Relaxed structures from a DFT study of these cases:
- Sn on In's site with added H near the interface of amorphous Al2O3 on bixbyite In2O3(001)
- Sn on In's site near the interface of amorphous Al2O3 on bixbyite In2O3(001)

They can include metastable forms and reference structures, such as a clean host or a free molecule. Learned potentials proposed many of the starting structures, and made any amorphous part.

A periodic cell (Al44HIn47O138Sn, charge +1, net moment 1 μB), relaxed in r2SCAN:
231
Lattice="10.1571 0 0 0 10.1571 0 0 0 26.5713" pbc="T T T"
O 6.502 4.043 0.111
O 1.97 4.53 0.266
O 3.885 9.483 0.338
In 2.684 7.78 0.937
In 7.882 2.705 1.106
In 0.088 4.973 1.067
In 7.604 7.764 1.127
In 0.217 9.84 1.051
In 5.296 0.583 1.237
In 2.71 2.796 1.223
In 5.351 5.441 1.244
O 9.32 1.25 2.086
O 1.2 6.447 2.13
O 6.314 9.107 2.123
O 4.207 4.042 2.222
O 4.009 6.801 2.322
O 1.722 9.178 2.401
O 3.667 1.348 2.537
O 8.746 4.144 2.474
O 6.796 6.348 2.514
O 9.075 8.666 2.458
O 6.511 1.753 2.616
O 1.379 3.638 2.674
In 7.831 0.131 3.306
In 2.659 5.255 3.294
In 0.481 7.771 3.632
In 5.519 7.769 3.647
In 4.92 2.686 3.748
In 9.98 2.682 3.664
In 2.662 0.166 3.972
In 7.794 5.234 4.043
O 4.007 8.738 4.74
O 1.347 1.713 4.833
O 6.442 3.691 4.823
O 9.111 6.818 4.804
O 6.795 9.205 4.844
O 8.743 1.275 4.867
O 3.655 4.152 4.902
O 1.734 6.359 4.871
O 6.322 6.452 5.229
O 1.248 9.118 5.2
O 4.098 1.35 5.274
O 9.211 4.036 5.256
In 0.15 0.502 6.205
In 2.684 2.717 6.206
In 7.775 2.7 6.208
In 5.216 4.914 6.216
In 0.165 5.589 6.196
In 2.678 7.788 6.185
In 7.756 7.794 6.185
In 5.233 9.975 6.18
O 6.337 1.365 7.183
O 1.263 4.058 7.23
O 4.103 6.452 7.19
O 9.183 9.136 7.181
O 3.65 9.213 7.525
O 1.707 1.295 7.59
O 6.795 4.129 7.556
O 8.737 6.372 7.568
O 1.343 6.825 7.631
O 6.422 8.757 7.618
O 9.098 1.746 7.66
O 4.005 3.679 7.679
In 7.75 0.168 8.396
In 2.68 5.268 8.413
In 0.489 2.71 8.734
In 5.559 2.702 8.733
In 4.875 7.801 8.72
In 9.952 7.783 8.717
In 2.693 0.172 9.068
In 7.737 5.278 9.065
O 4.009 1.742 9.919
O 9.152 3.702 9.946
O 6.426 6.847 9.852
O 1.345 8.748 9.854
O 8.713 9.169 9.944
O 6.794 1.292 9.96
O 1.649 4.219 10.047
O 3.641 6.381 9.959
O 6.346 4.087 10.285
O 4.092 9.157 10.298
O 1.214 1.396 10.391
O 9.22 6.41 10.395
In 5.192 0.528 11.309
In 2.712 2.696 11.33
In 7.704 2.778 11.266
Sn 0.117 4.9 11.307
In 5.231 5.621 11.272
In 2.703 7.82 11.27
In 7.688 7.822 11.314
In 0.143 9.878 11.252
H 10.131 1.986 11.641
O 9.443 1.585 12.217
O 4.147 4.031 12.183
O 1.155 6.394 12.326
O 6.21 9.118 12.279
O 8.785 4.201 12.621
O 6.769 6.378 12.624
O 6.505 1.799 12.672
O 1.29 3.68 12.692
O 3.985 6.862 12.688
O 9.035 8.916 12.7
O 1.669 9.142 12.653
O 3.636 1.301 12.834
In 2.719 5.278 13.389
In 7.51 0.083 13.556
In 0.364 7.761 13.813
In 4.913 2.728 13.883
In 10.031 2.805 14.047
In 5.445 7.704 13.981
In 7.823 5.336 14.168
In 2.56 0.058 14.274
O 3.723 4.179 14.808
O 8.882 7.011 14.856
O 6.893 8.9 14.976
O 4.122 9.027 15.017
O 8.675 1.159 15.117
O 1.069 1.412 15.086
O 6.684 3.567 15.092
O 5.827 1.19 15.177
O 2.123 6.292 15.236
O 6.047 6.11 15.274
O 9.284 4.21 15.37
O 1.1 8.915 15.438
Al 7.246 2.01 15.785
Al 7.995 8.063 15.997
Al 4.777 0.113 16.101
Al 0.003 0.16 16.103
O 3.36 1.176 16.248
Al 6.034 4.728 16.312
Al 3.027 4.907 16.289
O 1.549 3.86 16.402
Al 1.929 2.09 16.749
Al 1.672 7.294 16.679
Al 0.023 4.783 16.768
O 9.129 9.082 16.926
O 4.61 4.078 17.113
O 0.089 6.52 17.191
O 7.473 4.852 17.416
O 7.078 7.569 17.392
O 0.635 1.076 17.533
O 7.301 2.046 17.539
O 2.823 6.099 17.636
O 5.577 9.874 17.589
O 1.46 8.502 18.02
O 9.757 3.93 18.343
Al 7.6 6.291 18.447
Al 9.863 8.136 18.381
O 2.446 2.788 18.458
Al 8 3.429 18.453
Al 4.171 3.197 18.573
Al 5.855 8.274 18.601
Al 6.503 0.799 18.72
O 4.134 7.973 18.965
Al 0.759 0.701 19.282
O 5.005 1.8 19.366
Al 1.098 3.587 19.377
Al 3.337 6.205 19.405
O 6.21 6.59 19.423
Al 2.602 8.711 19.356
O 8.916 6.943 19.468
O 6.814 9.402 19.612
O 9.737 9.536 19.61
O 6.916 3.912 19.725
O 4.284 4.563 19.661
O 2.462 0.268 19.753
O 7.718 1.46 20.005
O 0.309 2.187 20.177
O 1.881 4.887 20.254
O 2.096 7.325 20.299
Al 5.941 5.319 20.621
Al 8.235 9.834 20.668
Al 3.942 1.01 20.776
Al 6.5 2.569 20.923
O 4.287 6.263 21.221
Al 8.579 6.783 21.278
Al 3.703 4.243 21.434
O 3.109 2.48 21.504
Al 9.289 2.273 21.586
O 5.553 1.222 21.726
O 7.319 5.673 21.743
Al 1.667 6.171 21.653
O 5.456 3.942 21.796
O 7.906 8.373 21.803
O 3.745 9.499 21.764
O 9.173 0.541 22.014
O 10.061 6.115 22.015
O 7.776 2.951 22.099
Al 4 7.724 22.201
O 0.169 3.396 22.51
O 2.508 4.68 22.698
Al 1.847 2.86 22.825
O 1.498 0.977 22.932
O 2.407 7.362 22.862
Al 6.952 4.234 23.094
Al 2.939 10.156 23.197
Al 6.954 8.296 23.349
Al 0.013 0.079 23.399
Al 9.967 4.956 23.417
Al 5.742 1.188 23.477
O 5.23 7.746 23.489
O 0.117 8.575 23.946
O 6.913 10.026 23.977
O 4.116 0.93 24.11
O 6.179 2.733 24.158
O 8.442 4.664 24.176
O 6.133 5.395 24.166
O 7.961 7.37 24.434
Al 1.764 7.714 24.542
O 1.678 3.154 24.603
O 0.866 5.88 24.566
O 2.502 9.362 24.654
O 9.505 1.065 24.774
Al 4.844 6.368 24.888
Al 2.344 4.881 25.152
O 4.124 4.596 25.309
Al 7.496 5.79 25.269
Al 7.938 0.363 25.371
O 3.147 6.82 25.442
Al 9.458 7.774 25.389
Al 0.482 2.259 25.571
Al 5.286 3.281 25.57
Al 3.241 0.484 25.744
O 6.032 6.747 26.284
O 0.888 8.08 26.317
O 8.621 9.155 26.299
O 4.236 2.018 26.424
O 1.606 1.178 26.523
O 6.955 1.185 26.512
O 8.802 6.345 26.542
O 9.604 3.234 26.554

A periodic cell (Al44HIn47O138Sn, charge +2), relaxed in r2SCAN:
231
Lattice="10.1571 0 0 0 10.1571 0 0 0 26.5713" pbc="T T T"
O 6.507 4.047 0.115
O 1.978 4.544 0.278
O 3.889 9.488 0.344
In 2.692 7.783 0.932
In 0.224 9.841 1.044
In 7.889 2.71 1.1
In 0.09 4.986 1.055
In 7.604 7.768 1.121
In 5.304 0.588 1.232
In 2.717 2.8 1.217
In 5.351 5.443 1.239
O 9.33 1.251 2.088
O 1.204 6.447 2.139
O 6.319 9.111 2.127
O 4.214 4.047 2.229
O 4.013 6.804 2.329
O 1.727 9.18 2.406
O 3.678 1.353 2.541
O 8.759 4.145 2.478
O 6.8 6.349 2.518
O 9.079 8.666 2.462
O 6.521 1.756 2.621
O 1.397 3.634 2.683
In 7.839 0.132 3.295
In 2.664 5.256 3.287
In 0.488 7.775 3.626
In 5.528 7.769 3.639
In 4.931 2.689 3.742
In 9.993 2.682 3.652
In 2.673 0.168 3.964
In 7.806 5.237 4.036
O 4.022 8.74 4.744
O 1.359 1.718 4.838
O 6.453 3.693 4.824
O 9.126 6.817 4.811
O 6.81 9.205 4.845
O 8.757 1.274 4.862
O 3.664 4.155 4.911
O 1.745 6.356 4.88
O 6.336 6.453 5.236
O 1.264 9.118 5.202
O 4.112 1.353 5.28
O 9.226 4.038 5.262
In 0.163 0.503 6.188
In 2.7 2.72 6.203
In 7.793 2.696 6.189
In 5.229 4.913 6.207
In 0.178 5.59 6.196
In 2.692 7.787 6.174
In 7.771 7.794 6.177
In 5.249 9.976 6.167
O 6.362 1.362 7.17
O 1.277 4.059 7.248
O 4.117 6.45 7.191
O 9.202 9.136 7.171
O 6.816 4.126 7.548
O 3.663 9.207 7.523
O 1.726 1.292 7.583
O 8.757 6.378 7.578
O 1.361 6.833 7.641
O 6.438 8.76 7.614
O 9.116 1.743 7.654
O 4.024 3.683 7.695
In 7.771 0.163 8.383
In 2.695 5.275 8.405
In 0.507 2.688 8.729
In 5.607 2.7 8.716
In 4.896 7.804 8.703
In 9.974 7.804 8.715
In 2.697 0.158 9.056
In 7.756 5.261 9.051
O 6.452 6.836 9.826
O 6.82 1.282 9.943
O 4.062 1.719 9.868
O 9.162 3.681 9.924
O 1.344 8.764 9.882
O 8.741 9.182 9.933
O 3.655 6.391 9.956
O 1.668 4.228 10.061
O 6.381 4.067 10.299
O 4.119 9.165 10.284
O 1.264 1.386 10.369
O 9.259 6.398 10.374
In 2.823 2.7 11.236
In 5.271 5.627 11.244
In 2.727 7.852 11.244
In 5.221 0.523 11.307
In 7.753 2.707 11.284
Sn 0.088 4.868 11.268
In 7.73 7.806 11.284
In 0.13 9.964 11.298
H 0.621 2.483 11.983
O 4.086 4.101 12.174
O 6.295 9.14 12.238
O 9.171 1.382 12.378
O 1.182 6.184 12.409
O 1.064 3.219 12.47
O 6.405 1.83 12.648
O 8.785 4.199 12.598
O 6.79 6.378 12.595
O 4.054 6.952 12.646
O 9.109 8.757 12.648
O 1.679 9.078 12.662
O 3.603 1.298 12.792
In 7.668 0.121 13.443
In 2.884 5.418 13.442
In 0.383 7.69 13.836
In 4.878 2.689 13.898
In 5.527 7.779 13.955
In 9.832 2.665 14.096
In 7.809 5.328 14.156
In 2.537 0.046 14.276
O 3.625 4.1 14.795
O 8.872 6.983 14.871
O 6.99 8.962 14.903
O 4.136 9.026 14.988
O 1.023 1.385 15.082
O 6.674 3.551 15.088
O 8.628 1.141 15.213
O 5.751 1.199 15.197
O 5.987 6.081 15.207
O 2.151 6.311 15.241
O 9.284 4.217 15.33
O 1.086 8.897 15.439
Al 7.171 1.974 15.816
Al 8.004 8.08 15.988
Al 4.73 0.106 16.114
Al 10.153 0.137 16.138
O 3.296 1.141 16.234
Al 6.03 4.732 16.301
Al 3.004 4.873 16.312
O 1.516 3.853 16.405
Al 1.671 7.279 16.708
Al 1.894 2.087 16.754
Al 10.148 4.77 16.763
O 9.126 9.061 16.954
O 4.594 4.072 17.09
O 0.09 6.502 17.184
O 7.038 7.556 17.343
O 7.467 4.853 17.4
O 0.618 1.071 17.551
O 7.248 2.052 17.558
O 2.81 6.081 17.642
O 5.558 9.868 17.583
O 1.455 8.497 18.028
O 9.736 3.918 18.337
O 2.437 2.795 18.448
Al 7.59 6.301 18.423
Al 9.863 8.137 18.406
Al 7.98 3.425 18.458
Al 4.163 3.197 18.573
Al 5.839 8.268 18.591
Al 6.477 0.794 18.732
O 4.119 7.968 18.957
Al 0.749 0.706 19.305
O 4.981 1.792 19.361
Al 1.086 3.594 19.374
Al 3.321 6.201 19.414
O 6.204 6.59 19.405
Al 2.596 8.715 19.369
O 8.902 6.945 19.457
O 6.81 9.391 19.598
O 9.735 9.537 19.625
O 6.9 3.917 19.723
O 4.277 4.564 19.656
O 2.452 0.272 19.76
O 7.699 1.456 20.005
O 0.302 2.198 20.186
O 1.873 4.894 20.249
O 2.085 7.328 20.305
Al 5.936 5.327 20.615
Al 8.223 9.841 20.671
Al 3.935 1.015 20.781
Al 6.501 2.575 20.929
O 4.285 6.268 21.215
Al 8.572 6.788 21.276
Al 3.704 4.244 21.437
O 3.106 2.486 21.507
Al 9.296 2.282 21.606
O 5.55 1.228 21.727
O 7.31 5.683 21.74
Al 1.662 6.174 21.659
O 5.455 3.949 21.797
O 7.9 8.378 21.802
O 3.742 9.501 21.765
O 9.168 0.548 22.018
O 10.055 6.119 22.016
O 7.779 2.963 22.096
Al 4 7.726 22.203
O 0.172 3.401 22.53
O 2.508 4.686 22.698
Al 1.851 2.865 22.834
O 1.498 0.981 22.937
O 2.408 7.363 22.867
Al 6.95 4.243 23.093
Al 2.938 0 23.2
Al 0.013 0.082 23.399
Al 9.964 4.965 23.422
Al 6.953 8.3 23.351
Al 5.741 1.192 23.478
O 5.229 7.748 23.493
O 0.12 8.578 23.951
O 6.912 10.03 23.98
O 4.115 0.933 24.113
O 6.181 2.737 24.158
O 8.439 4.67 24.178
O 6.13 5.399 24.171
O 7.96 7.375 24.438
Al 1.765 7.719 24.543
O 1.693 3.158 24.614
O 0.867 5.884 24.573
O 2.503 9.365 24.66
O 9.508 1.067 24.779
Al 4.845 6.379 24.889
Al 2.347 4.886 25.159
O 4.129 4.606 25.326
Al 7.497 5.794 25.269
Al 7.94 0.366 25.371
O 3.148 6.828 25.449
Al 9.459 7.778 25.389
Al 0.488 2.26 25.571
Al 5.291 3.288 25.569
Al 3.245 0.487 25.744
O 6.035 6.755 26.29
O 0.888 8.084 26.327
O 8.623 9.158 26.303
O 4.243 2.023 26.428
O 1.61 1.182 26.531
O 6.963 1.187 26.518
O 8.803 6.348 26.545
O 9.614 3.239 26.557

A periodic cell (Al44HIn47O138Sn, charge +2), relaxed in r2SCAN:
231
Lattice="10.1571 0 0 0 10.1571 0 0 0 26.5713" pbc="T T T"
O 6.499 4.039 0.126
O 1.975 4.542 0.282
O 3.884 9.489 0.349
In 2.688 7.784 0.936
In 7.884 2.708 1.109
In 0.086 4.982 1.062
In 7.599 7.768 1.126
In 0.219 9.843 1.051
In 5.299 0.588 1.239
In 2.711 2.798 1.223
In 5.346 5.441 1.242
O 9.323 1.251 2.101
O 1.196 6.447 2.143
O 6.314 9.111 2.134
O 4.207 4.047 2.235
O 4.006 6.804 2.331
O 1.72 9.18 2.414
O 3.669 1.351 2.549
O 8.751 4.145 2.486
O 6.792 6.35 2.523
O 9.072 8.668 2.468
O 6.513 1.755 2.63
O 1.387 3.632 2.689
In 7.831 0.133 3.306
In 2.656 5.257 3.291
In 0.48 7.776 3.633
In 5.517 7.771 3.645
In 4.921 2.689 3.749
In 9.981 2.683 3.664
In 2.662 0.168 3.973
In 7.794 5.237 4.043
O 1.345 1.715 4.849
O 6.441 3.693 4.835
O 9.113 6.82 4.818
O 4.01 8.74 4.753
O 8.742 1.276 4.88
O 3.653 4.156 4.916
O 1.735 6.359 4.882
O 6.796 9.208 4.855
O 6.323 6.455 5.241
O 1.25 9.12 5.214
O 4.098 1.353 5.287
O 9.21 4.039 5.27
In 0.149 0.504 6.205
In 2.685 2.721 6.207
In 7.775 2.701 6.208
In 5.216 4.916 6.216
In 0.166 5.591 6.195
In 2.678 7.789 6.184
In 7.755 7.797 6.186
In 5.234 9.976 6.179
O 6.338 1.365 7.191
O 1.263 4.061 7.241
O 4.103 6.452 7.199
O 9.183 9.139 7.19
O 3.65 9.212 7.535
O 1.707 1.298 7.603
O 6.796 4.129 7.566
O 8.737 6.376 7.582
O 1.342 6.827 7.642
O 6.422 8.76 7.629
O 9.098 1.747 7.674
O 4.004 3.682 7.693
In 7.749 0.168 8.398
In 2.68 5.271 8.412
In 0.491 2.712 8.736
In 5.562 2.703 8.734
In 4.874 7.804 8.721
In 9.951 7.785 8.718
In 2.695 0.172 9.07
In 7.735 5.281 9.069
O 4.01 1.743 9.922
O 6.425 6.849 9.858
O 1.343 8.75 9.858
O 8.714 9.167 9.948
O 6.796 1.295 9.961
O 9.155 3.7 9.952
O 1.645 4.223 10.05
O 3.638 6.385 9.96
O 6.349 4.091 10.29
O 4.089 9.161 10.304
O 1.215 1.395 10.399
O 9.222 6.403 10.4
In 5.192 0.532 11.313
In 2.711 2.696 11.333
In 7.703 2.78 11.269
Sn 0.114 4.893 11.31
In 5.229 5.623 11.275
In 2.704 7.821 11.272
In 7.689 7.822 11.322
In 0.143 9.874 11.261
H 10.128 1.982 11.635
O 9.436 1.584 12.206
O 4.139 4.034 12.176
O 1.153 6.387 12.316
O 6.214 9.123 12.272
O 8.781 4.205 12.614
O 6.767 6.376 12.62
O 6.497 1.802 12.664
O 1.279 3.677 12.682
O 3.983 6.86 12.684
O 9.038 8.911 12.699
O 1.672 9.135 12.651
O 3.632 1.302 12.826
In 2.714 5.278 13.391
In 7.501 0.083 13.565
In 0.373 7.753 13.824
In 4.905 2.721 13.894
In 5.443 7.695 13.988
In 10.027 2.801 14.052
In 7.815 5.331 14.174
In 2.558 0.057 14.28
O 3.705 4.167 14.799
O 8.881 7.005 14.839
O 6.898 8.884 14.97
O 4.126 9.027 15.001
O 8.668 1.165 15.098
O 1.062 1.408 15.072
O 6.671 3.564 15.084
O 5.832 1.177 15.161
O 2.112 6.296 15.221
O 6.04 6.096 15.267
O 9.273 4.205 15.361
O 1.099 8.922 15.427
Al 7.242 2.01 15.782
Al 8.001 8.053 15.997
Al 4.778 0.107 16.096
Al 0.007 0.155 16.104
O 3.357 1.175 16.217
Al 6.037 4.724 16.322
Al 3.022 4.892 16.29
O 1.537 3.854 16.382
Al 1.93 2.091 16.749
Al 1.667 7.272 16.692
Al 0.008 4.771 16.769
O 9.129 9.08 16.918
O 4.604 4.071 17.105
O 0.078 6.51 17.177
O 7.479 4.842 17.415
O 7.081 7.556 17.387
O 0.64 1.072 17.527
O 7.293 2.044 17.531
O 2.814 6.086 17.629
O 5.578 9.869 17.58
O 1.456 8.492 18.015
O 9.757 3.919 18.341
O 2.445 2.795 18.446
Al 9.858 8.14 18.387
Al 7.999 3.412 18.467
Al 7.605 6.282 18.451
Al 4.171 3.198 18.577
Al 5.857 8.268 18.6
Al 6.495 0.799 18.719
O 4.131 7.966 18.949
Al 0.76 0.704 19.285
O 4.998 1.795 19.358
Al 1.099 3.589 19.38
Al 3.333 6.202 19.407
O 6.214 6.592 19.423
Al 2.603 8.71 19.351
O 8.92 6.943 19.468
O 6.813 9.403 19.608
O 9.734 9.542 19.605
O 2.462 0.267 19.746
O 6.913 3.92 19.726
O 4.285 4.565 19.66
O 7.716 1.472 19.989
O 0.313 2.19 20.18
O 1.883 4.892 20.25
O 2.097 7.328 20.298
Al 5.942 5.328 20.628
Al 8.234 9.84 20.667
Al 3.945 1.011 20.778
Al 6.506 2.576 20.927
O 4.291 6.268 21.219
Al 8.583 6.788 21.282
Al 3.708 4.244 21.438
O 3.112 2.482 21.504
Al 9.301 2.28 21.598
O 5.559 1.227 21.725
O 7.321 5.68 21.748
Al 1.671 6.175 21.654
O 5.46 3.947 21.8
O 7.909 8.379 21.803
O 3.748 9.504 21.766
O 9.175 0.546 22.012
O 10.066 6.12 22.019
O 7.784 2.957 22.099
Al 4.004 7.728 22.203
O 0.178 3.402 22.52
O 2.513 4.683 22.699
Al 1.855 2.865 22.833
O 1.5 0.983 22.939
O 2.412 7.365 22.864
Al 6.958 4.238 23.098
Al 2.942 0.003 23.2
Al 0.014 0.083 23.4
Al 9.974 4.963 23.422
Al 6.957 8.302 23.351
Al 5.745 1.192 23.477
O 5.234 7.747 23.494
O 0.123 8.58 23.953
O 6.915 10.03 23.981
O 4.118 0.937 24.113
O 6.185 2.735 24.163
O 8.448 4.67 24.181
O 6.136 5.396 24.176
O 7.965 7.378 24.439
Al 1.769 7.718 24.542
O 1.685 3.162 24.614
O 0.871 5.887 24.575
O 2.508 9.365 24.659
O 9.505 1.069 24.778
Al 4.848 6.376 24.891
Al 2.348 4.888 25.165
O 4.129 4.603 25.326
Al 7.504 5.798 25.268
Al 7.939 0.366 25.374
Al 9.463 7.781 25.393
O 3.151 6.827 25.45
Al 0.484 2.261 25.573
Al 5.29 3.284 25.573
Al 3.244 0.487 25.746
O 6.037 6.752 26.293
O 0.889 8.088 26.33
O 8.624 9.16 26.307
O 4.238 2.021 26.432
O 1.606 1.182 26.532
O 6.961 1.183 26.525
O 8.804 6.349 26.548
O 9.61 3.235 26.565

A periodic cell (Al44HIn47O138Sn, charge +2), relaxed in r2SCAN:
231
Lattice="10.1571 0 0 0 10.1571 0 0 0 26.5713" pbc="T T T"
O 6.508 4.05 0.115
O 1.978 4.546 0.277
O 3.89 9.492 0.343
In 2.693 7.786 0.921
In 0.088 4.991 1.047
In 0.223 9.844 1.037
In 7.892 2.714 1.096
In 7.599 7.772 1.117
In 5.306 0.592 1.226
In 2.715 2.801 1.213
In 5.348 5.448 1.232
O 9.332 1.255 2.09
O 1.202 6.449 2.133
O 6.316 9.116 2.13
O 4.215 4.051 2.222
O 4.01 6.811 2.327
O 1.727 9.183 2.401
O 3.681 1.356 2.539
O 8.76 4.149 2.48
O 6.795 6.354 2.519
O 9.075 8.672 2.459
O 6.526 1.762 2.617
O 1.4 3.635 2.686
In 7.839 0.139 3.29
In 2.664 5.263 3.275
In 0.488 7.78 3.614
In 5.522 7.775 3.638
In 4.942 2.695 3.728
In 9.991 2.687 3.651
In 2.677 0.165 3.956
In 7.802 5.242 4.036
O 1.361 1.712 4.83
O 6.454 3.695 4.834
O 9.12 6.832 4.803
O 4.021 8.744 4.755
O 6.802 9.222 4.846
O 8.754 1.279 4.866
O 3.675 4.163 4.896
O 1.748 6.364 4.869
O 6.333 6.462 5.239
O 1.258 9.115 5.199
O 4.132 1.353 5.267
O 9.219 4.045 5.268
In 0.157 0.496 6.178
In 2.728 2.716 6.166
In 7.788 2.695 6.199
In 5.221 4.919 6.202
In 0.176 5.607 6.172
In 2.686 7.79 6.176
In 7.765 7.825 6.167
In 5.246 9.978 6.186
O 6.364 1.365 7.2
O 1.308 4.073 7.183
O 4.112 6.453 7.198
O 9.191 9.158 7.193
O 1.765 1.264 7.55
O 3.645 9.213 7.537
O 6.801 4.123 7.561
O 8.731 6.404 7.553
O 1.342 6.825 7.633
O 6.424 8.76 7.631
O 9.129 1.769 7.664
O 4.025 3.676 7.69
In 7.762 0.169 8.426
In 2.695 5.276 8.412
In 0.609 2.686 8.62
In 4.849 7.825 8.727
In 9.963 7.787 8.723
In 5.569 2.683 8.755
In 7.61 5.392 8.996
In 2.675 0.149 9.093
O 3.998 1.736 9.929
O 6.384 6.878 9.87
O 1.311 8.747 9.896
O 6.772 1.279 9.982
O 1.615 4.209 10.004
O 3.633 6.381 9.965
O 8.711 9.114 9.951
O 9.382 3.179 10.252
O 6.436 4.101 10.287
O 9.191 6.168 10.3
O 4.067 9.15 10.318
O 1.221 1.364 10.366
H 9.863 2.446 10.712
In 2.683 2.66 11.35
In 5.217 5.608 11.298
In 2.678 7.819 11.293
In 7.69 7.786 11.335
In 0.107 9.945 11.338
In 5.152 0.507 11.352
In 7.607 2.719 11.408
Sn 0.143 4.841 11.365
O 4.107 4.027 12.159
O 1.156 6.365 12.297
O 6.255 9.124 12.261
O 9.133 1.363 12.396
O 8.752 4.193 12.603
O 6.766 6.348 12.614
O 6.333 1.778 12.707
O 1.268 3.647 12.69
O 3.987 6.868 12.691
O 9.085 8.724 12.66
O 1.661 9.121 12.68
O 3.56 1.287 12.847
In 2.719 5.277 13.392
In 7.647 0.096 13.481
In 0.393 7.693 13.867
In 4.842 2.681 13.955
In 9.948 2.687 13.979
In 5.471 7.729 13.983
In 7.818 5.311 14.193
In 2.525 0.032 14.316
O 3.705 4.189 14.806
O 8.874 6.976 14.881
O 6.955 8.926 14.912
O 4.125 9.014 15.02
O 1.034 1.399 15.085
O 6.674 3.549 15.094
O 8.649 1.122 15.208
O 5.776 1.195 15.226
O 6.028 6.094 15.25
O 2.06 6.307 15.198
O 9.303 4.166 15.313
O 1.073 8.913 15.458
Al 7.212 1.981 15.812
Al 7.989 8.067 15.993
Al 4.744 0.103 16.126
Al 10.118 0.162 16.13
O 3.315 1.157 16.235
Al 6.024 4.721 16.309
Al 3.015 4.888 16.302
O 1.544 3.855 16.399
Al 0.001 4.756 16.738
Al 1.648 7.278 16.694
Al 1.896 2.087 16.752
O 9.115 9.06 16.952
O 4.595 4.065 17.105
O 0.08 6.488 17.188
O 7.47 4.848 17.402
O 7.043 7.559 17.365
O 0.617 1.071 17.547
O 7.269 2.045 17.561
O 2.822 6.104 17.612
O 5.557 9.864 17.601
O 1.448 8.487 18.029
O 9.745 3.911 18.323
Al 7.594 6.293 18.429
Al 9.854 8.138 18.402
O 2.434 2.785 18.454
Al 7.989 3.426 18.455
Al 4.159 3.191 18.577
Al 5.844 8.265 18.602
Al 6.488 0.793 18.734
O 4.122 7.963 18.964
Al 0.75 0.705 19.299
O 4.989 1.794 19.368
Al 1.084 3.59 19.368
Al 3.326 6.202 19.401
O 6.209 6.586 19.415
Al 2.594 8.711 19.36
O 8.903 6.943 19.464
O 6.811 9.391 19.611
O 9.735 9.537 19.626
O 6.911 3.914 19.727
O 4.275 4.564 19.655
O 2.454 0.267 19.758
O 7.705 1.453 20.016
O 0.302 2.196 20.186
O 1.87 4.893 20.242
O 2.092 7.325 20.304
Al 5.939 5.322 20.619
Al 8.227 9.837 20.674
Al 3.936 1.012 20.779
Al 6.5 2.571 20.928
O 4.287 6.261 21.221
Al 8.572 6.785 21.276
Al 3.704 4.246 21.435
O 3.107 2.484 21.507
Al 9.289 2.278 21.598
O 5.548 1.225 21.73
O 7.312 5.679 21.748
Al 1.662 6.171 21.651
O 5.454 3.945 21.798
O 7.903 8.374 21.807
O 3.744 9.499 21.767
O 9.169 0.545 22.022
O 10.056 6.117 22.017
O 7.776 2.958 22.102
Al 3.998 7.723 22.198
O 0.168 3.396 22.529
O 2.503 4.685 22.695
Al 1.849 2.864 22.828
O 1.5 0.98 22.941
O 2.407 7.36 22.865
Al 6.951 4.242 23.091
Al 2.941 -0.001 23.2
Al 0.015 0.081 23.399
Al 9.965 4.962 23.419
Al 6.952 8.298 23.35
Al 5.741 1.191 23.477
O 5.227 7.745 23.493
O 0.12 8.577 23.952
O 6.91 10.027 23.983
O 4.116 0.932 24.116
O 6.182 2.735 24.162
O 8.441 4.669 24.181
O 6.13 5.394 24.176
O 7.958 7.375 24.441
Al 1.764 7.718 24.537
O 1.692 3.159 24.612
O 0.864 5.884 24.576
O 2.502 9.365 24.661
O 9.509 1.065 24.782
Al 4.845 6.383 24.884
Al 2.345 4.886 25.156
O 4.126 4.609 25.328
Al 7.498 5.793 25.267
Al 7.94 0.365 25.368
O 3.147 6.832 25.449
Al 9.459 7.777 25.387
Al 0.488 2.261 25.566
Al 5.291 3.293 25.566
Al 3.246 0.488 25.741
O 6.033 6.761 26.29
O 0.885 8.087 26.329
O 8.622 9.158 26.303
O 4.244 2.027 26.428
O 1.611 1.184 26.53
O 6.968 1.186 26.521
O 8.801 6.348 26.547
O 9.617 3.239 26.558
